Crystal record: Cs5Sr2Bi2Sb (I4mm)

This crystal was built from Cs5Sr2Sb3 (I4/mmm; itself a randomly generated crystal) by replacing 66.7% of the Sb by Bi in an ordered pattern.

Method
VASP relaxed the cell in PBE, with PBE PAW potentials (Sr_sv, Sb, Cs_sv, Bi_d), a 450 eV cutoff, Gaussian smearing of 0.02 eV. A copy was also relaxed with the machine-learned potential PET-OMat-S+D3(BJ).

Computing times, on virtual CPUs of a shared server
Method | k-points | One run
PBE (VASP) | 4×4×4 | 4.6 min on 1 CPU
PET-OMat-S+D3(BJ) | n/a | under 1 s on 1 CPU
One run is the wall time to compute the 10-atom cell from scratch, at fixed geometry with those k-points, plus any analysis of its bands, orbitals and charges, which differs between methods.

Structure
data_Cs5Sr2Bi2Sb
_symmetry_space_group_name_H-M 'I4mm'
_symmetry_Int_Tables_number 107
_cell_length_a 6.051
_cell_length_b 6.051
_cell_length_c 28.421
_cell_angle_alpha 90
_cell_angle_beta 90
_cell_angle_gamma 90
loop_
_atom_site_label
_atom_site_fract_x
_atom_site_fract_y
_atom_site_fract_z
Sr1 0 0.5 0.2486
Sb1 0 0 0.6917
Bi1 0 0 0.0006
Bi2 0 0 0.3084
Cs1 0 0.5 0.4007
Cs2 0 0 0.5005
Cs3 0 0.5 0.1001

Properties
Property | PBE | PET-OMat-S+D3(BJ)
Formation energy (eV/atom) | −0.549 | −0.546
Volume per atom (Å³) | 52.04 | 49.35
Bulk modulus (GPa) | n/a | 15

It has no band gap in PBE.

Stability
At 0 K, PBE finds no imaginary vibration at the zone centre. Its PBE energy of mixing from Cs5Sr2Sb3 and Cs5Sr2Bi3 in the I4/mmm structure is −4 meV/atom.